Relaxed crystal structures

Y2ZnSe4 (Fd-3m), relaxed in HSE06+D3:
{"group": "Fd-3m", "origin": 2, "cell": {"a": 11.311}, "sites": [["Y", "16c", 0, 0, 0], ["Zn", "8b", 0.375, 0.375, 0.375], ["Se", "32e", 0.2491, 0.2491, 0.2491]]}

ZnSc2S4 (Fd-3m), relaxed in HSE06+D3:
{"group": "Fd-3m", "origin": 2, "cell": {"a": 10.375}, "sites": [["Sc", "16c", 0, 0, 0], ["Zn", "8b", 0.375, 0.375, 0.375], ["S", "32e", 0.2454, 0.2454, 0.2454]]}

ZnIn2S4 (Fd-3m), relaxed in HSE06+D3:
{"group": "Fd-3m", "origin": 2, "cell": {"a": 10.519}, "sites": [["In", "16c", 0, 0, 0], ["Zn", "8b", 0.375, 0.375, 0.375], ["S", "32e", 0.2458, 0.2458, 0.2458]]}

ZnSc2Se4 (Fd-3m), relaxed in HSE06+D3:
{"group": "Fd-3m", "origin": 2, "cell": {"a": 10.858}, "sites": [["Sc", "16c", 0, 0, 0], ["Zn", "8b", 0.375, 0.375, 0.375], ["Se", "32e", 0.2456, 0.2456, 0.2456]]}

Lu2ZnSe4 (Fd-3m), relaxed in HSE06+D3:
{"group": "Fd-3m", "origin": 2, "cell": {"a": 11.17}, "sites": [["Lu", "16c", 0, 0, 0], ["Zn", "8b", 0.375, 0.375, 0.375], ["Se", "32e", 0.2481, 0.2481, 0.2481]]}

Tl2ZnSe4 (Fd-3m), relaxed in HSE06+D3:
{"group": "Fd-3m", "origin": 2, "cell": {"a": 11.222}, "sites": [["Tl", "16c", 0, 0, 0], ["Zn", "8b", 0.375, 0.375, 0.375], ["Se", "32e", 0.2476, 0.2476, 0.2476]]}

Tl2ZnS4 (Fd-3m), relaxed in HSE06+D3:
{"group": "Fd-3m", "origin": 2, "cell": {"a": 10.709}, "sites": [["Tl", "16c", 0, 0, 0], ["Zn", "8b", 0.375, 0.375, 0.375], ["S", "32e", 0.2477, 0.2477, 0.2477]]}

ZnAl2Se4 (Fd-3m), relaxed in HSE06+D3:
{"group": "Fd-3m", "origin": 2, "cell": {"a": 10.448}, "sites": [["Al", "16c", 0, 0, 0], ["Zn", "8b", 0.375, 0.375, 0.375], ["Se", "32e", 0.241, 0.241, 0.241]]}

ZnIn2Te4 (Fd-3m), relaxed in HSE06+D3:
{"group": "Fd-3m", "origin": 2, "cell": {"a": 11.849}, "sites": [["In", "16c", 0, 0, 0], ["Zn", "8b", 0.375, 0.375, 0.375], ["Te", "32e", 0.246, 0.246, 0.246]]}

ZnAl2Te4 (Fd-3m), relaxed in HSE06+D3:
{"group": "Fd-3m", "origin": 2, "cell": {"a": 11.343}, "sites": [["Al", "16c", 0, 0, 0], ["Zn", "8b", 0.375, 0.375, 0.375], ["Te", "32e", 0.2418, 0.2418, 0.2418]]}

ZnGa2Se4 (Fd-3m), relaxed in HSE06+D3:
{"group": "Fd-3m", "origin": 2, "cell": {"a": 10.563}, "sites": [["Ga", "16c", 0, 0, 0], ["Zn", "8b", 0.375, 0.375, 0.375], ["Se", "32e", 0.2417, 0.2417, 0.2417]]}

Y2ZnTe4 (Fd-3m), relaxed in HSE06+D3:
{"group": "Fd-3m", "origin": 2, "cell": {"a": 12.115}, "sites": [["Y", "16c", 0, 0, 0], ["Zn", "8b", 0.375, 0.375, 0.375], ["Te", "32e", 0.2496, 0.2496, 0.2496]]}

ZnSb2Te4 (Fd-3m), relaxed in r2SCAN:
{"group": "Fd-3m", "origin": 2, "cell": {"a": 12.324}, "sites": [["Sb", "16c", 0, 0, 0], ["Zn", "8b", 0.375, 0.375, 0.375], ["Te", "32e", 0.2497, 0.2497, 0.2497]]}

Bi2ZnSe4 (Fd-3m), relaxed in r2SCAN:
{"group": "Fd-3m", "origin": 2, "cell": {"a": 11.678}, "sites": [["Bi", "16c", 0, 0, 0], ["Zn", "8b", 0.375, 0.375, 0.375], ["Se", "32e", 0.2516, 0.2516, 0.2516]]}

Zn2GeSe4 (Fd-3m), relaxed in r2SCAN:
{"group": "Fd-3m", "origin": 2, "cell": {"a": 10.71}, "sites": [["Zn", "16c", 0, 0, 0], ["Ge", "8b", 0.375, 0.375, 0.375], ["Se", "32e", 0.244, 0.244, 0.244]]}

ZnAl2S4 (Fd-3m), relaxed in HSE06+D3:
{"group": "Fd-3m", "origin": 2, "cell": {"a": 9.903}, "sites": [["Al", "16c", 0, 0, 0], ["Zn", "8b", 0.375, 0.375, 0.375], ["S", "32e", 0.2406, 0.2406, 0.2406]]}
